Relaxed structures from a DFT study of the reaction CHCHC* → CCHC* + H* on Rh(111) precovered with 4.0 I per nm²

They can include metastable forms and reference structures, such as a clean host or a free molecule. Learned potentials proposed many of the starting structures, and made any amorphous part.

A slab (I4Rh64), relaxed in rev-vdW-DF2 with the first 32 atoms held:
68
Lattice="10.7803 0 0 -5.3901 9.336 0 0 0 22.5" pbc="T T F"
Rh 0 1.556 6
Rh 2.695 1.556 6
Rh 5.39 1.556 6
Rh 8.085 1.556 6
Rh -1.347 3.89 6
Rh 1.347 3.89 6
Rh 4.043 3.89 6
Rh 6.738 3.89 6
Rh -2.695 6.224 6
Rh 0 6.224 6
Rh 2.695 6.224 6
Rh 5.39 6.224 6
Rh -4.043 8.558 6
Rh -1.348 8.558 6
Rh 1.348 8.558 6
Rh 4.043 8.558 6
Rh 1.347 0.778 8.2
Rh 4.043 0.778 8.2
Rh 6.738 0.778 8.2
Rh 9.433 0.778 8.2
Rh 0 3.112 8.2
Rh 2.695 3.112 8.2
Rh 5.39 3.112 8.2
Rh 8.085 3.112 8.2
Rh -1.347 5.446 8.2
Rh 1.347 5.446 8.2
Rh 4.043 5.446 8.2
Rh 6.738 5.446 8.2
Rh -2.695 7.78 8.2
Rh 0 7.78 8.2
Rh 2.695 7.78 8.2
Rh 5.39 7.78 8.2
Rh 0.002 0.012 10.371
Rh 2.702 0.003 10.385
Rh 5.389 0.007 10.376
Rh 8.074 -0.001 10.372
Rh 1.349 2.331 10.375
Rh 4.038 2.338 10.367
Rh 6.729 2.342 10.386
Rh 9.429 2.337 10.362
Rh -0.001 4.671 10.378
Rh 2.688 4.661 10.385
Rh 5.382 4.67 10.378
Rh 8.084 4.667 10.374
Rh -1.353 7.006 10.377
Rh 1.344 7.005 10.361
Rh 4.046 6.997 10.369
Rh 6.733 7.003 10.36
Rh 8.076 1.538 12.523
Rh -1.376 3.896 12.544
Rh -2.691 6.248 12.54
Rh 0.008 6.208 12.539
Rh 2.708 6.231 12.524
Rh -4.065 8.576 12.524
Rh 4.04 8.564 12.518
Rh -0.015 1.507 12.561
Rh 2.684 1.536 12.569
Rh 5.412 1.563 12.571
Rh 1.358 3.919 12.553
Rh 4.019 3.912 12.565
Rh 6.75 3.864 12.55
Rh 5.34 6.266 12.563
Rh -1.385 8.56 12.551
Rh 1.397 8.575 12.562
I 4.044 2.337 14.744
I -0.073 3.095 14.712
I 6.736 5.518 14.708
I 0.04 7.744 14.71
